Relaxed structures: Ir(111) on SiO2(101) (α-cristobalite structure)

The metal film is strained to fit the substrate, and the learned potential PET-MAD placed it. DFT then relaxed the substrate's upper half and the film's two nearest planes, with the rest of the film rigid.

The substrate's slab alone (32 O and 16 Si atoms), relaxed in r2SCAN+rVV10:
48
Lattice="0 4.8969 0 -8.3358 0 0 0 0 34.3397" pbc="T T F"
O -5.527 2.805 5.5
O -7.74 1.498 6.55
Si -6.161 1.785 6.639
O -5.401 0.38 6.678
Si -4.929 3.761 6.72
O -3.333 3.756 6.838
O -0.844 4.324 7.425
Si -0.417 0.959 7.697
O -1.748 1.863 7.692
Si -2.122 3.423 7.845
O -5.673 2.808 7.857
O -7.99 1.087 9.103
O -2.543 3.732 9.364
O -5.753 1.016 10.438
Si -7.338 0.741 10.53
Si -2.906 3.867 10.928
O -7.6 4.087 10.88
O -3.277 0.513 11.217
O -4.184 2.959 11.312
Si -4.594 1.409 11.488
O -8.035 1.65 11.67
O -1.648 3.438 11.833
Si -0.061 3.191 11.965
O -5.173 1.172 12.991
O -7.939 3.59 13.455
Si -4.582 1.208 14.498
O -3.082 1.696 14.479
O -0.811 0.801 14.551
Si -0.271 4.218 14.788
O -4.769 4.62 15.166
O -5.577 2.137 15.43
O -1.496 3.364 15.371
Si -1.739 1.746 15.549
Si -5.837 3.651 15.826
O -7.341 4.175 15.852
O -0.379 1.657 16.75
O -2.792 1.276 16.814
O -5.606 3.7 17.572
Si -0.121 1.752 18.284
Si -2.825 0.962 18.366
O -7.16 0.839 18.736
O -3.198 4.303 18.684
O -8.049 3.25 18.808
Si -6.785 4.199 18.791
Si -4.467 3.367 18.853
O -4.061 1.84 19.008
O -1.44 1.299 19.135
O -5.622 3.855 19.895

The strained film alone (24 Ir atoms), relaxed in r2SCAN+rVV10:
24
Lattice="0 4.8969 0 -8.3358 0 0 0 0 34.3397" pbc="T T F"
Ir -8.176 1.632 22.001
Ir -5.397 1.632 22.001
Ir -2.618 1.632 22.001
Ir -6.786 4.081 22.001
Ir -4.008 4.081 22.001
Ir -1.229 4.081 22.001
Ir -6.787 0.81 24.13
Ir -4.008 0.81 24.13
Ir -1.229 0.81 24.13
Ir -8.176 3.259 24.13
Ir -5.397 3.259 24.13
Ir -2.619 3.259 24.13
Ir -6.787 2.435 26.277
Ir -4.008 2.435 26.277
Ir -1.23 2.435 26.277
Ir -8.176 4.883 26.277
Ir -5.397 4.883 26.277
Ir -2.619 4.883 26.277
Ir -8.176 1.619 28.491
Ir -5.397 1.619 28.491
Ir -2.619 1.619 28.491
Ir -6.787 4.067 28.491
Ir -4.008 4.067 28.491
Ir -1.23 4.067 28.491
